Relaxed crystal structures

Na2In2GeSe6 (Cc), relaxed in r2SCAN:
{"group": "Cc", "cell": {"a": 12.72, "b": 8.252, "c": 12.938, "beta": 108.58}, "sites": [["Na", "4a", 0, 0.0741, 0], ["Na", "4a", 0.2201, 0.2928, 0.6755], ["In", "4a", 0.0411, 0.4197, 0.3157], ["In", "4a", 0.3581, 0.0588, 0.0121], ["Ge", "4a", 0.2953, 0.2234, 0.2568], ["Se", "4a", 0.0224, 0.2776, 0.4866], ["Se", "4a", 0.2159, -0.0007, 0.8174], ["Se", "4a", 0.2185, 0.2462, 0.0668], ["Se", "4a", 0.2536, 0.4589, 0.3419], ["Se", "4a", 0.4196, 0.2, 0.6307], ["Se", "4a", 0.4903, 0.2291, 0.3054]]}

YInTe3 (R3m), relaxed in r2SCAN:
{"group": "R3m", "cell": {"a": 4.445, "c": 31.948}, "sites": [["Y", "3a", 0, 0, 0.7175], ["In", "3a", 0, 0, 0.5268], ["Te", "3a", 0, 0, 0.0011], ["Te", "3a", 0, 0, 0.4407], ["Te", "3a", 0, 0, 0.2328]]}

In5As3S3 (Pmm2), relaxed in r2SCAN:
{"group": "Pmm2", "cell": {"a": 4.19, "b": 12.532, "c": 5.998}, "sites": [["In", "1a", 0, 0, 0], ["In", "2g", 0, 0.3466, 0.027], ["In", "2h", 0.5, 0.175, 0.5056], ["As", "1c", 0.5, 0, 0.2614], ["As", "2g", 0, 0.1771, 0.7652], ["S", "1b", 0, 0.5, 0.7874], ["S", "2h", 0.5, 0.3414, 0.2731]]}

CdIn4Sb4Se (R3m), relaxed in r2SCAN:
{"group": "R3m", "cell": {"a": 4.595, "c": 55.936}, "sites": [["Cd", "3a", 0, 0, 0], ["In", "3a", 0, 0, 0.1983], ["In", "3a", 0, 0, 0.3957], ["In", "3a", 0, 0, 0.5997], ["In", "3a", 0, 0, 0.7968], ["Sb", "3a", 0, 0, 0.1474], ["Sb", "3a", 0, 0, 0.5488], ["Sb", "3a", 0, 0, 0.7459], ["Sb", "3a", 0, 0, 0.9502], ["Se", "3a", 0, 0, 0.3486]]}

CdIn4Sb4Se (Cm), relaxed in r2SCAN:
{"group": "Cm", "cell": {"a": 15.16, "b": 4.606, "c": 11.216, "beta": 119.75}, "sites": [["Cd", "2a", 0, 0, 0], ["In", "2a", 0.1956, 0, 0.7862], ["In", "2a", 0.4019, 0, 0.5946], ["In", "2a", 0.5936, 0, 0.3822], ["In", "2a", 0.7881, 0, 0.1832], ["Se", "2a", 0.5971, 0, 0.1438], ["Sb", "2a", 0.797, 0, 0.9393], ["Sb", "2a", -0.0016, 0, 0.7487], ["Sb", "2a", 0.196, 0, 0.5322], ["Sb", "2a", 0.3908, 0, 0.3344]]}
